Relaxed point defects in SiSe (Cmc21)

Each is one defect in a periodic cell, named by the atoms that it adds and removes. Nearby atoms may have rearranged, and its site needn't be the most stable one. Unless it was free, the lattice is the bulk crystal's, which may come from another functional.

One Si vacancy (Se48Si47, charge -2), relaxed in r2SCAN+rVV10:
95
Lattice="-5.2517 -7.9671 0 5.2517 -7.9671 0 0 0 27.962" pbc="T T T"
Si -0.004 -15.377 1.658
Si -1.738 -7.596 2.095
Si 1.73 -7.595 2.095
Se -0.003 -10.958 2.462
Se -1.747 -2.969 2.462
Se 1.741 -2.97 2.463
Se -3.52 -6.249 2.683
Se 3.512 -6.249 2.684
Se -0.004 -6.234 2.787
Si -0.003 -1.514 2.935
Si -1.753 -9.666 3.233
Si 1.747 -9.666 3.233
Si -0.003 -1.326 5.351
Si -1.749 -9.394 5.585
Si 1.744 -9.394 5.585
Se -0.002 -12.721 5.92
Se -1.762 -4.753 5.906
Se 1.757 -4.753 5.905
Se -3.506 -7.992 6.128
Se 3.501 -7.992 6.129
Se -0.002 -7.991 6.155
Si -0.002 -3.413 6.593
Si -1.751 -11.455 6.754
Si 1.746 -11.455 6.754
Si -0.002 -3.775 9.056
Si -1.749 -11.813 9.156
Si 1.744 -11.813 9.156
Se -0.002 -8.588 9.648
Se -1.718 -5.223 9.648
Se 1.713 -5.223 9.648
Se -0.002 -13.233 9.706
Se -3.49 -8.564 9.65
Se 3.485 -8.564 9.651
Si -0.003 -1.866 10.434
Si -1.753 -9.855 10.458
Si 1.748 -9.855 10.458
Si -1.753 -10.16 12.805
Si 1.747 -10.161 12.805
Si -0.003 -2.187 12.796
Se -3.506 -6.862 13.108
Se -0.003 -6.868 13.099
Se 3.499 -6.861 13.109
Se -0.003 -11.588 13.311
Se -1.75 -3.617 13.307
Se 1.745 -3.617 13.307
Si -1.755 -8.099 13.981
Si 1.748 -8.099 13.981
Si -0.003 -0.126 13.995
Si -1.753 -8.359 16.338
Si 1.745 -8.358 16.337
Si -0.004 -0.376 16.367
Se -1.743 -13.092 16.578
Se 1.736 -13.092 16.578
Se -0.004 -5.132 16.558
Se -3.504 -9.802 16.796
Se -0.004 -9.815 16.76
Se 3.497 -9.802 16.795
Si -1.759 -6.304 17.517
Si 1.751 -6.304 17.517
Si -0.004 -14.259 17.578
Si -1.749 -6.555 19.868
Si 1.742 -6.555 19.868
Se -0.003 -3.321 19.949
Si -0.004 -14.528 19.955
Se -1.685 -11.402 20.06
Se 1.677 -11.402 20.059
Se -0.004 -8.06 20.119
Se -3.486 -8.037 20.266
Se 3.478 -8.037 20.265
Si -1.728 -4.469 21.004
Si 1.721 -4.469 21.005
Si -0.004 -12.541 21.244
Si -1.724 -3.911 23.343
Si 1.717 -3.911 23.343
Se -0.004 -7.219 23.484
Si -0.004 -12.093 23.649
Se -0.004 -2.412 23.698
Se -1.74 -10.503 23.754
Se 1.732 -10.504 23.754
Se -3.633 -6.972 23.786
Se 3.625 -6.972 23.786
Si -1.703 -5.979 24.429
Si 1.695 -5.979 24.43
Si -0.004 -13.787 25.396
Si -1.709 -5.727 26.732
Si 1.701 -5.727 26.733
Se -0.004 -9.209 26.986
Se -3.545 -9.07 27.033
Se 3.536 -9.07 27.032
Se -1.596 -12.622 27.09
Se 1.588 -12.622 27.09
Si -0.004 -15.403 27.212
Se -0.004 -4.305 27.361
Si -1.724 -7.866 27.717
Si 1.716 -7.865 27.717

One Se vacancy (Se47Si48, charge -2), loosely relaxed in r2SCAN+rVV10:
95
Lattice="-5.2517 -7.9671 0 5.2517 -7.9671 0 0 0 27.962" pbc="T T T"
Si 0.02 -15.758 0.008
Si 1.766 -7.797 0.018
Si -1.733 -7.564 2.348
Si 0.023 -15.546 2.364
Si 1.773 -7.583 2.38
Se 0.026 -10.797 2.491
Se 1.779 -2.854 2.544
Se -1.736 -2.835 2.528
Se -3.485 -6.102 2.751
Se 0.022 -6.129 2.821
Se 3.523 -6.116 2.773
Si 1.762 -9.658 3.527
Si -1.717 -9.636 3.489
Si 0.024 -1.688 3.514
Si -1.757 -9.442 5.845
Se -0.042 -12.594 5.902
Si 1.766 -9.487 5.897
Se -1.768 -4.693 5.889
Si 0.016 -1.487 5.861
Se 1.717 -4.715 5.988
Se -3.499 -7.941 6.131
Se 3.511 -7.979 6.18
Se 0.016 -8.059 6.427
Si 1.75 -11.585 6.996
Si -1.806 -11.505 6.982
Si -0.042 -3.573 6.991
Si -0.204 -4.07 9.327
Si 1.672 -12.189 9.35
Si -1.712 -11.703 9.354
Se -3.722 -9.133 9.471
Se -0.184 -13.516 9.623
Se 3.047 -8.789 9.625
Se -1.816 -5.71 9.637
Se 1.741 -5.216 9.789
Si -1.021 -9.558 10.182
Si -0.341 -1.992 10.35
Si 1.388 -10.16 10.479
Si -1.596 -10.221 12.424
Si -0.047 -2.271 12.665
Si 1.779 -10.4 12.763
Se -3.464 -6.905 12.988
Se 0.074 -6.916 12.987
Se 3.52 -6.878 13.046
Se 1.82 -3.532 13.145
Se -1.671 -3.722 13.439
Se -0.038 -11.624 13.464
Si -1.699 -8.23 13.697
Si 1.798 -8.234 13.779
Si 0.027 -0.195 13.787
Si -1.723 -8.404 16.073
Si 1.775 -8.383 16.146
Si 0.029 -0.404 16.147
Se -1.735 -12.975 16.506
Se 1.769 -12.967 16.509
Se 0.03 -5.015 16.494
Se -3.475 -9.756 16.757
Se 0.021 -9.727 16.821
Se 3.532 -9.733 16.81
Si -1.73 -6.317 17.233
Si 0.02 -14.253 17.288
Si 1.773 -6.298 17.286
Si -1.737 -6.529 19.608
Si 0.016 -14.48 19.65
Si 1.766 -6.519 19.651
Se -1.738 -11.203 19.931
Se 1.763 -11.196 19.927
Se 0.019 -3.238 19.925
Se -3.487 -7.937 20.166
Se 0.012 -7.93 20.184
Se 3.519 -7.933 20.179
Si 0.016 -12.417 20.836
Si -1.739 -4.463 20.808
Si 1.766 -4.456 20.837
Si 0.012 -11.932 23.216
Si -1.74 -3.975 23.196
Si 1.762 -3.97 23.22
Se -3.493 -7.161 23.604
Se 0.014 -7.157 23.606
Se 3.511 -7.155 23.608
Se -1.74 -10.494 23.688
Se 1.768 -10.497 23.678
Se 0.007 -2.533 23.679
Si 0.011 -13.903 24.496
Si -1.74 -5.937 24.485
Si 1.761 -5.938 24.505
Si 0.013 -13.668 26.843
Si -1.74 -5.694 26.832
Si 1.765 -5.705 26.854
Se -3.484 -8.979 27.021
Se 0.02 -8.971 27.008
Se 3.517 -8.97 27.02
Se -1.737 -12.227 27.311
Se 1.762 -12.222 27.3
Se 0.013 -4.264 27.32
Si -1.731 -7.786 27.953

One Se vacancy (Se47Si48, charge -1, atomic moments summing to 0.5 μB), relaxed in r2SCAN+rVV10:
95
Lattice="-5.2517 -7.9671 0 5.2517 -7.9671 0 0 0 27.962" pbc="T T T"
Si 0.003 -15.544 2.32
Si -1.751 -7.575 2.328
Si 1.756 -7.579 2.335
Se 0.001 -10.836 2.487
Se -1.764 -2.888 2.537
Se 1.763 -2.893 2.541
Se -3.501 -6.127 2.772
Se 3.506 -6.13 2.777
Se 0.003 -6.158 2.853
Si 0 -1.699 3.444
Si -1.736 -9.655 3.457
Si 1.735 -9.66 3.466
Si -1.769 -9.486 5.821
Si 1.753 -9.495 5.835
Si -0.005 -1.507 5.784
Se -0.017 -12.669 5.89
Se -1.755 -4.773 5.948
Se 1.722 -4.782 5.97
Se -3.514 -8.001 6.166
Se 3.5 -8.01 6.179
Se -0.007 -8.137 6.499
Si -1.785 -11.571 6.926
Si 1.752 -11.584 6.937
Si -0.019 -3.586 6.927
Si -1.685 -11.965 9.297
Si 1.661 -12.046 9.307
Si -0.048 -3.979 9.292
Se -0.044 -13.576 9.625
Se -3.408 -8.909 9.588
Se 3.236 -8.845 9.606
Se -1.771 -5.456 9.728
Se 1.739 -5.357 9.764
Si 1.331 -9.998 10.415
Si -1.306 -9.896 10.361
Si -0.083 -1.943 10.404
Si -1.697 -10.279 12.663
Si 1.705 -10.316 12.714
Si -0.021 -2.246 12.727
Se 0.013 -6.951 12.94
Se -3.491 -6.908 13.002
Se 3.497 -6.902 13.014
Se 1.747 -3.639 13.239
Se -1.743 -3.674 13.3
Se -0.019 -11.666 13.443
Si -1.741 -8.197 13.793
Si 1.757 -8.203 13.803
Si 0.003 -0.171 13.85
Si -1.735 -8.369 16.159
Si 1.761 -8.366 16.169
Si 0.015 -0.376 16.202
Se -1.736 -12.981 16.483
Se 1.77 -12.979 16.484
Se 0.02 -5.023 16.458
Se -3.49 -9.757 16.751
Se 3.518 -9.751 16.758
Se 0.013 -9.741 16.794
Si 0.018 -14.223 17.328
Si -1.73 -6.278 17.292
Si 1.767 -6.276 17.301
Si 0.021 -14.453 19.683
Si -1.729 -6.499 19.656
Si 1.77 -6.497 19.663
Se -1.732 -11.188 19.917
Se 1.768 -11.187 19.916
Se 0.019 -3.223 19.91
Se -3.482 -7.927 20.152
Se 0.02 -7.924 20.163
Se 3.524 -7.925 20.154
Si 0.019 -12.385 20.849
Si -1.732 -4.428 20.83
Si 1.769 -4.427 20.836
Si 0.019 -11.898 23.221
Si -1.732 -3.94 23.21
Si 1.771 -3.939 23.215
Se -3.487 -7.139 23.593
Se 0.016 -7.137 23.591
Se 3.516 -7.137 23.594
Se -1.735 -10.463 23.685
Se 1.774 -10.464 23.682
Se 0.018 -2.502 23.68
Si 0.015 -13.882 24.478
Si -1.735 -5.917 24.477
Si 1.765 -5.917 24.481
Si 0.012 -13.65 26.823
Si -1.741 -5.683 26.824
Si 1.763 -5.685 26.829
Se -3.492 -8.984 27.017
Se 0.009 -8.975 27.001
Se 3.507 -8.983 27.016
Se -1.739 -12.22 27.312
Se 1.761 -12.218 27.31
Se 0.011 -4.261 27.331
Si 0.008 -15.748 27.93
Si -1.741 -7.781 27.931
Si 1.756 -7.784 27.937

One interstitial Si atom (Se48Si49, charge +2), loosely relaxed in r2SCAN+rVV10:
97
Lattice="-5.2517 -7.9671 0 5.2517 -7.9671 0 0 0 27.962" pbc="T T T"
Si 1.746 -7.514 1.992
Si 0.025 -15.407 2.264
Si -1.791 -7.442 2.261
Se 0.024 -10.684 2.588
Se 3.46 -10.679 2.588
Se 1.741 -2.738 2.556
Se 0.052 -6.005 2.664
Se 3.435 -6.003 2.664
Se -3.508 -5.992 2.823
Si -1.75 -9.498 3.448
Si 1.74 -9.412 3.504
Si -0.016 -1.529 3.45
Si 1.731 -6.835 4.62
Si -1.782 -9.348 5.82
Si 0.018 -1.38 5.822
Se -0.019 -12.634 5.923
Si 1.746 -9.496 5.924
Se -1.74 -4.663 5.923
Se 1.745 -4.461 5.888
Se -3.507 -7.872 6.268
Se 0.024 -7.959 6.43
Se 3.464 -7.959 6.429
Si 1.745 -11.598 7.022
Si -1.679 -11.447 7.017
Si -0.079 -3.477 7.018
Si -1.746 -12.164 9.335
Si -0.008 -4.195 9.335
Si 1.748 -12.207 9.358
Se -3.504 -9.022 9.568
Se -0.002 -9.035 9.607
Se 3.499 -9.035 9.606
Se 1.749 -5.679 9.58
Se -0.017 -13.661 9.675
Se -1.737 -5.692 9.674
Si -1.767 -10.175 10.577
Si 1.748 -10.2 10.576
Si 0.011 -2.207 10.578
Si -1.761 -10.366 12.914
Si 1.745 -10.369 12.913
Se -3.509 -7.072 12.934
Se -0.008 -7.075 12.931
Se 3.494 -7.076 12.931
Si 0 -2.397 12.915
Se -0.008 -11.819 13.318
Se -1.752 -3.851 13.317
Se 1.745 -3.859 13.319
Si -1.759 -8.216 13.92
Si 1.743 -8.218 13.916
Si -0.007 -0.248 13.922
Si -1.757 -8.361 16.268
Si 1.745 -8.364 16.264
Si -0.006 -0.394 16.27
Se -1.753 -13.026 16.406
Se 1.748 -13.024 16.406
Se -0.005 -5.058 16.403
Se -3.508 -9.802 16.728
Se -0.006 -9.801 16.725
Se 3.496 -9.802 16.726
Si -0.002 -14.21 17.331
Si -1.754 -6.243 17.329
Si 1.746 -6.245 17.322
Si 0.001 -14.39 19.679
Si -1.749 -6.423 19.677
Si 1.754 -6.421 19.67
Se -1.734 -11.097 19.814
Se 1.756 -11.107 19.837
Se -0.008 -3.129 19.814
Se -3.5 -7.862 20.135
Se 0.005 -7.858 20.134
Se 3.501 -7.861 20.134
Si 1.755 -4.301 20.737
Si 0.003 -12.286 20.774
Si -1.743 -4.319 20.774
Si 0.006 -11.792 23.139
Si -1.743 -3.825 23.139
Si 1.758 -3.792 23.089
Se -3.496 -7.085 23.585
Se 0.006 -7.085 23.584
Se 3.506 -7.085 23.584
Se -1.742 -10.373 23.658
Se 1.757 -10.376 23.653
Se 0.005 -2.405 23.656
Si 1.756 -5.779 24.313
Si 0.004 -13.782 24.38
Si -1.745 -5.815 24.38
Si 1.752 -5.537 26.648
Si 0.008 -13.554 26.726
Si -1.757 -5.586 26.725
Se -3.504 -8.951 27.038
Se -0.047 -8.984 26.98
Se 3.543 -8.983 26.98
Se 1.751 -12.167 27.332
Se -1.749 -12.187 27.354
Se 0 -4.221 27.355
Si 1.747 -7.704 27.607
Si -0.003 -15.648 27.839
Si -1.753 -7.681 27.836

One interstitial Si atom (Se48Si49, charge -2), loosely relaxed in r2SCAN+rVV10:
97
Lattice="-5.2517 -7.9671 0 5.2517 -7.9671 0 0 0 27.962" pbc="T T T"
Si -0.006 -15.573 2.254
Si -1.756 -7.607 2.257
Si 1.745 -7.617 2.32
Se -1.778 -2.858 2.349
Se 0.014 -10.822 2.35
Se 1.745 -2.892 2.434
Se -3.507 -6.109 2.537
Se -0.007 -6.158 2.728
Se 3.497 -6.158 2.73
Si -1.736 -9.697 3.375
Si 1.745 -9.716 3.421
Si -0.028 -1.73 3.369
Se -3.508 -7.94 5.489
Si -1.734 -9.466 5.711
Si -0.032 -1.493 5.701
Si 1.742 -9.489 5.792
Se -0.016 -12.715 5.883
Se -1.731 -4.735 5.89
Se 1.746 -4.71 5.985
Se -0.004 -7.995 6.162
Se 3.488 -7.994 6.16
Si 1.748 -11.602 6.883
Si -1.74 -11.484 6.922
Si -0.002 -3.498 6.932
Se -3.487 -9.516 8.134
Si 1.75 -12.074 9.269
Si -1.761 -11.878 9.28
Si 0.012 -3.913 9.286
Se 0.019 -8.813 9.745
Se 3.485 -8.816 9.746
Se 1.752 -5.392 9.691
Se -0.05 -13.412 9.783
Se -1.7 -5.446 9.78
Si -3.498 -8.35 10.216
Si 1.751 -10.091 10.502
Si -1.837 -9.947 10.63
Si 0.091 -1.979 10.632
Si -1.691 -10.419 12.919
Si 1.754 -10.433 12.863
Si -0.051 -2.45 12.921
Se -3.498 -7.063 13.244
Se -0.004 -7.039 13.195
Se 3.511 -7.039 13.193
Se 1.754 -3.797 13.487
Se 0.036 -11.802 13.575
Se -1.779 -3.833 13.573
Si -1.729 -8.328 14.03
Si 1.754 -8.322 13.964
Si -0.016 -0.359 14.031
Si 1.753 -8.463 16.327
Si -1.744 -8.442 16.372
Si -0.002 -0.474 16.373
Se -1.747 -13.087 16.578
Se 1.752 -13.081 16.592
Se -0.001 -5.12 16.579
Se -3.499 -9.841 16.927
Se 0.005 -9.844 16.94
Se 3.501 -9.844 16.939
Si 1.752 -6.354 17.431
Si 0.003 -14.303 17.464
Si -1.75 -6.337 17.464
Si 0.001 -14.492 19.815
Si -1.748 -6.524 19.815
Si 1.752 -6.54 19.791
Se -1.754 -11.232 19.958
Se 1.753 -11.229 19.952
Se 0.006 -3.265 19.958
Se -3.499 -7.974 20.259
Se -0.001 -7.979 20.263
Se 3.505 -7.978 20.262
Si 0.002 -12.389 20.928
Si -1.75 -4.422 20.929
Si 1.752 -4.441 20.926
Si 0.002 -11.777 23.255
Si -1.752 -3.811 23.257
Si 1.751 -3.831 23.268
Se -3.502 -6.977 23.567
Se 0.001 -6.968 23.557
Se 3.499 -6.967 23.556
Se -1.755 -10.334 23.671
Se 1.751 -10.321 23.663
Se 0.005 -2.367 23.672
Si -0.001 -13.756 24.501
Si -1.751 -5.79 24.503
Si 1.75 -5.807 24.528
Si 0 -13.582 26.829
Si -1.754 -5.616 26.832
Se -3.504 -8.912 26.932
Se 0.004 -8.889 26.906
Se 3.491 -8.889 26.905
Si 1.748 -5.631 26.867
Se 1.748 -12.126 27.235
Se -1.753 -12.145 27.291
Se -0.001 -4.178 27.293
Si -0.006 -15.704 27.88
Si 1.747 -7.757 27.925
Si -1.751 -7.737 27.882

One interstitial Si atom (Se48Si49, charge +1, atomic moments summing to 0.4 μB), loosely relaxed in r2SCAN+rVV10:
97
Lattice="-5.2517 -7.9671 0 5.2517 -7.9671 0 0 0 27.962" pbc="T T T"
Si 1.746 -7.573 1.859
Si 0.026 -15.463 2.261
Si -1.787 -7.496 2.26
Se 0.036 -10.715 2.628
Se 1.745 -2.792 2.575
Se -1.798 -2.746 2.629
Se 0.059 -6.085 2.652
Se 3.432 -6.085 2.652
Se -3.506 -6.035 2.798
Si -1.749 -9.544 3.456
Si 1.744 -9.353 3.475
Si -0.013 -1.577 3.458
Si 1.743 -6.975 4.554
Si -1.774 -9.364 5.828
Si 0.012 -1.397 5.83
Si 1.745 -9.591 5.882
Se -0.038 -12.688 5.972
Se -1.724 -4.72 5.971
Se 1.745 -4.528 5.981
Se -3.507 -7.896 6.291
Se 0.053 -8.004 6.403
Se 3.437 -8.004 6.405
Si 1.745 -11.646 7.036
Si -1.693 -11.444 7.019
Si -0.068 -3.477 7.019
Si -1.745 -12.128 9.34
Si -0.016 -4.161 9.34
Si 1.745 -12.206 9.366
Se -3.505 -8.974 9.617
Se 1.746 -5.626 9.648
Se -0.032 -13.63 9.741
Se -0.002 -8.979 9.65
Se 3.495 -8.978 9.652
Se -1.729 -5.662 9.741
Si 1.747 -10.186 10.566
Si -1.761 -10.147 10.585
Si 0.002 -2.18 10.585
Si -1.758 -10.352 12.918
Si 1.748 -10.359 12.901
Si -0.001 -2.384 12.918
Se -3.504 -7.045 12.975
Se -0.003 -7.044 12.974
Se 3.499 -7.046 12.972
Se -0.006 -11.794 13.355
Se -1.752 -3.828 13.354
Se 1.747 -3.833 13.354
Si -1.752 -8.209 13.933
Si 1.748 -8.219 13.918
Si -0.003 -0.242 13.933
Si -1.752 -8.36 16.279
Si 1.749 -8.369 16.262
Si -0.002 -0.393 16.279
Se -1.749 -13.029 16.41
Se 1.75 -13.025 16.419
Se -0.003 -5.061 16.407
Se -3.503 -9.797 16.747
Se -0.002 -9.799 16.744
Se 3.5 -9.799 16.744
Si -0.001 -14.21 17.341
Si 1.749 -6.252 17.319
Si -1.75 -6.243 17.34
Si -0.002 -14.386 19.688
Si -1.748 -6.418 19.687
Si 1.752 -6.411 19.663
Se -1.718 -11.103 19.783
Se 1.752 -11.129 19.836
Se -0.031 -3.134 19.783
Se -3.5 -7.864 20.128
Se 0.008 -7.859 20.121
Se 3.494 -7.86 20.123
Si 1.751 -4.277 20.707
Si -0.005 -12.29 20.794
Si -1.742 -4.322 20.794
Si 1.751 -3.737 23.033
Si -0.004 -11.769 23.152
Si -1.743 -3.802 23.153
Se -3.5 -7.026 23.546
Se 0.002 -7.033 23.539
Se 3.501 -7.034 23.54
Se -1.747 -10.322 23.611
Se 1.752 -10.344 23.626
Se -0.001 -2.353 23.612
Si 1.752 -5.708 24.249
Si -0.007 -13.761 24.396
Si -1.743 -5.793 24.396
Si 1.75 -5.5 26.564
Si 0.002 -13.576 26.744
Si -1.754 -5.607 26.743
Se -0.042 -8.979 26.936
Se 3.54 -8.979 26.936
Se -3.503 -8.95 26.99
Se -1.749 -12.183 27.332
Se 1.75 -12.176 27.312
Se -0.002 -4.216 27.333
Si 1.748 -7.647 27.505
Si -0.004 -15.681 27.841
Si -1.751 -7.714 27.84

One interstitial Si atom (Se48Si49, charge -1, atomic moments summing to 0.6 μB), loosely relaxed in r2SCAN+rVV10:
97
Lattice="-5.2517 -7.9671 0 5.2517 -7.9671 0 0 0 27.962" pbc="T T T"
Si -0.008 -15.567 2.252
Si -1.753 -7.599 2.252
Si 1.745 -7.61 2.302
Se 0.02 -10.862 2.39
Se -1.779 -2.895 2.39
Se 1.745 -2.914 2.447
Se -3.506 -6.139 2.654
Se -0.005 -6.168 2.763
Se 3.497 -6.169 2.764
Si -1.73 -9.703 3.344
Si -0.03 -1.736 3.345
Si 1.746 -9.706 3.408
Si -1.706 -9.48 5.677
Se -3.505 -7.961 5.709
Si -0.053 -1.51 5.678
Si 1.746 -9.483 5.773
Se -0.015 -12.713 5.907
Se -1.737 -4.742 5.91
Se 1.748 -4.715 6.001
Se 0.002 -7.998 6.157
Se 3.489 -7.997 6.156
Si 1.749 -11.58 6.89
Si -1.734 -11.488 6.925
Si -0.016 -3.515 6.93
Se -3.493 -9.489 8.21
Si 1.75 -12.046 9.272
Si -1.742 -11.892 9.298
Si -0.007 -3.925 9.301
Se 0.034 -8.784 9.709
Se 3.47 -8.787 9.709
Se 1.752 -5.381 9.718
Se -0.032 -13.418 9.772
Se -1.718 -5.449 9.772
Si -3.501 -8.345 10.266
Si 1.751 -10.064 10.513
Si -1.781 -9.922 10.609
Si 0.033 -1.957 10.614
Si -1.706 -10.388 12.916
Si 1.752 -10.386 12.87
Si -0.043 -2.42 12.919
Se -3.499 -7.053 13.22
Se -0.007 -7.032 13.158
Se 3.511 -7.033 13.158
Se 1.752 -3.788 13.443
Se 0.03 -11.783 13.512
Se -1.778 -3.816 13.512
Si -1.727 -8.299 14.033
Si 1.752 -8.285 13.979
Si -0.02 -0.331 14.035
Si 1.753 -8.452 16.338
Si -1.74 -8.441 16.377
Si -0.008 -0.472 16.378
Se -1.746 -13.098 16.55
Se 1.753 -13.096 16.562
Se 0 -5.131 16.55
Se -3.5 -9.851 16.884
Se 0.008 -9.859 16.899
Se 3.498 -9.859 16.901
Si 1.753 -6.343 17.437
Si 0.002 -14.298 17.463
Si -1.748 -6.332 17.462
Si 0 -14.492 19.814
Si -1.746 -6.525 19.813
Si 1.752 -6.535 19.795
Se -1.752 -11.233 19.941
Se 1.752 -11.23 19.937
Se 0.004 -3.266 19.94
Se -3.499 -7.978 20.235
Se 0.001 -7.985 20.238
Se 3.504 -7.984 20.238
Si 0.002 -12.386 20.92
Si -1.75 -4.419 20.919
Si 1.752 -4.432 20.917
Si 0.001 -11.782 23.254
Si -1.751 -3.816 23.255
Si 1.751 -3.828 23.261
Se -3.502 -7 23.57
Se 0.001 -6.995 23.565
Se 3.499 -6.994 23.565
Se -1.753 -10.336 23.67
Se 1.751 -10.329 23.665
Se 0.003 -2.37 23.67
Si -0.001 -13.77 24.49
Si -1.751 -5.804 24.491
Si 1.75 -5.813 24.508
Si -0.001 -13.579 26.824
Si -1.753 -5.611 26.824
Si 1.749 -5.624 26.849
Se 0.001 -8.915 26.944
Se 3.494 -8.916 26.944
Se -3.504 -8.93 26.956
Se -1.753 -12.154 27.318
Se 1.749 -12.143 27.291
Se -0.001 -4.186 27.319
Si -0.004 -15.701 27.873
Si -1.753 -7.734 27.873
Si 1.747 -7.748 27.909

One interstitial Se atom (Se49Si48, charge +2), relaxed in r2SCAN+rVV10:
97
Lattice="-5.2517 -7.9671 0 5.2517 -7.9671 0 0 0 27.962" pbc="T T T"
Si -0.029 -15.678 2.095
Si -1.716 -7.712 2.096
Si 1.753 -7.716 2.153
Se 0.043 -11.122 2.397
Se -1.788 -3.155 2.399
Se 1.753 -3.142 2.435
Se -3.499 -6.399 2.785
Se 0.003 -6.323 2.754
Se 3.503 -6.323 2.753
Si -1.706 -9.842 3.142
Si -0.039 -1.875 3.139
Si 1.752 -9.82 3.256
Si -1.662 -9.548 5.488
Si -0.089 -1.579 5.487
Si 1.749 -9.522 5.615
Se -3.501 -8.064 5.664
Se -0.006 -12.796 5.932
Se -1.754 -4.83 5.931
Se 1.748 -4.836 5.936
Se -0.004 -8.092 6.128
Se 3.502 -8.093 6.124
Si 1.747 -11.558 6.812
Si -1.764 -11.54 6.785
Si 0.005 -3.575 6.781
Se -3.523 -8.897 8.044
Si -1.796 -11.794 9.18
Si 1.742 -11.813 9.222
Si 0.028 -3.827 9.176
Se -0.014 -8.571 9.726
Se 3.496 -8.568 9.725
Se -0.036 -13.163 9.826
Se -1.731 -5.196 9.825
Se 1.741 -5.247 9.789
Si 1.743 -9.863 10.521
Se -3.507 -8.372 10.488
Si -1.697 -9.883 10.589
Si -0.069 -1.912 10.582
Si -1.709 -10.3 12.922
Si 1.747 -10.239 12.872
Si -0.048 -2.334 12.916
Se -0.005 -6.927 13.129
Se 3.507 -6.926 13.13
Se -3.501 -6.921 13.303
Se 1.747 -3.701 13.403
Se 0.034 -11.682 13.46
Se -1.791 -3.716 13.458
Si -1.708 -8.193 14.026
Si 1.751 -8.159 14.004
Si -0.043 -0.228 14.023
Si -1.729 -8.423 16.371
Si 1.753 -8.39 16.355
Si -0.018 -0.457 16.368
Se 1.753 -13.07 16.51
Se -1.75 -13.048 16.508
Se 0.004 -5.082 16.509
Se -3.499 -9.83 16.834
Se 0.019 -9.844 16.846
Se 3.487 -9.844 16.846
Si -0.008 -14.255 17.413
Si -1.738 -6.286 17.416
Si 1.753 -6.277 17.432
Si -0.001 -14.47 19.764
Si -1.744 -6.502 19.766
Si 1.753 -6.488 19.775
Se -1.754 -11.185 19.885
Se 1.755 -11.187 19.871
Se 0.012 -3.217 19.886
Se 0.006 -7.954 20.178
Se 3.501 -7.954 20.18
Se -3.498 -7.95 20.183
Si 0.002 -12.345 20.836
Si -1.745 -4.377 20.836
Si 1.754 -4.383 20.867
Si 0.004 -11.821 23.184
Si -1.747 -3.853 23.184
Si 1.755 -3.855 23.212
Se -3.496 -7.115 23.542
Se 0.009 -7.103 23.538
Se 3.502 -7.105 23.54
Se -1.743 -10.388 23.659
Se 1.754 -10.392 23.656
Se 0 -2.423 23.66
Si 0.006 -13.833 24.379
Si -1.746 -5.866 24.379
Si 1.756 -5.871 24.41
Si 0 -13.672 26.711
Si -1.739 -5.706 26.711
Si 1.756 -5.719 26.744
Se -3.498 -9.114 26.914
Se 0.012 -9.117 26.912
Se 3.495 -9.118 26.914
Se -1.745 -12.294 27.325
Se 0.005 -4.327 27.325
Se 1.757 -12.331 27.369
Si -0.004 -15.818 27.707
Si -1.74 -7.851 27.709
Si 1.754 -7.861 27.765

One interstitial Se atom (Se49Si48, charge -2), relaxed in r2SCAN+rVV10:
97
Lattice="-5.2517 -7.9671 0 5.2517 -7.9671 0 0 0 27.962" pbc="T T T"
Si 0.079 -15.578 2.217
Se 0.074 -10.871 2.349
Si -1.672 -7.637 2.298
Si 1.831 -7.622 2.252
Se 1.866 -2.894 2.306
Se -1.663 -2.93 2.387
Se 3.58 -6.143 2.59
Se -3.422 -6.178 2.711
Se 0.079 -6.177 2.707
Si 1.83 -9.733 3.333
Si 0.116 -1.752 3.29
Si -1.665 -9.748 3.385
Si 0.136 -1.576 5.619
Si 1.832 -9.531 5.66
Se 3.605 -8.018 5.708
Si -1.66 -9.556 5.75
Se 1.78 -4.751 5.811
Se 0.088 -12.761 5.87
Se -1.664 -4.802 5.876
Se -3.399 -8.06 6.101
Se 0.094 -8.059 6.084
Si -1.715 -11.667 6.835
Si 1.858 -11.576 6.854
Si -0.042 -3.509 6.946
Se 3.741 -9.925 8.256
Si -1.722 -12.111 9.231
Si 1.921 -11.91 9.203
Si 0.167 -4.207 9.231
Se -0.101 -8.86 9.599
Se -3.585 -8.761 9.709
Se 1.871 -5.683 9.701
Se -1.703 -5.521 9.7
Se 0.124 -13.34 9.833
Si -0.137 -2.144 10.307
Si -1.863 -10.102 10.462
Si 1.634 -10.028 10.593
Se 3.334 -8.53 10.948
Si -0.118 -2.315 12.677
Si -1.862 -10.305 12.839
Si 1.601 -10.289 12.894
Se -0.08 -6.902 13.125
Se -3.609 -6.869 13.165
Se -1.853 -3.669 13.432
Se 1.62 -3.629 13.547
Se 3.412 -6.696 13.611
Se -0.142 -11.593 13.682
Si -1.852 -8.177 13.897
Si -0.104 -0.242 13.903
Si 1.66 -8.168 13.982
Si -0.076 -0.399 16.247
Si -1.835 -8.352 16.275
Si 1.649 -8.332 16.32
Se 1.671 -12.937 16.59
Se -0.075 -4.982 16.575
Se -1.829 -12.855 16.735
Se 3.413 -9.722 16.888
Se -3.58 -9.7 16.969
Se -0.094 -9.685 17.006
Si -0.083 -14.22 17.379
Si -1.829 -6.245 17.384
Si 1.679 -6.223 17.428
Si -0.057 -14.423 19.736
Si -1.813 -6.454 19.752
Si 1.681 -6.44 19.777
Se -1.792 -11.093 20.003
Se 1.719 -11.133 19.961
Se -0.038 -3.174 19.964
Se 3.437 -7.882 20.231
Se -3.564 -7.879 20.265
Se -0.065 -7.872 20.281
Si -0.041 -12.323 20.886
Si -1.789 -4.365 20.904
Si 1.72 -4.347 20.917
Si 0 -11.762 23.237
Si -1.75 -3.803 23.261
Si 1.751 -3.79 23.264
Se -3.466 -6.965 23.562
Se 0.027 -6.963 23.573
Se 3.526 -6.964 23.558
Se -1.745 -10.316 23.698
Se 1.752 -10.319 23.682
Se -0.003 -2.346 23.69
Si 0.03 -13.743 24.478
Si -1.723 -5.786 24.515
Si 1.779 -5.778 24.5
Si 0.047 -13.579 26.806
Si 1.804 -5.621 26.83
Se -3.429 -8.894 26.88
Se 0.057 -8.895 26.895
Se 3.56 -8.909 26.9
Si -1.702 -5.633 26.854
Se 1.8 -12.153 27.294
Se -1.701 -12.138 27.259
Se 0.05 -4.188 27.292
Si 0.067 -15.706 27.843
Si -1.689 -7.764 27.905
Si 1.812 -7.749 27.874
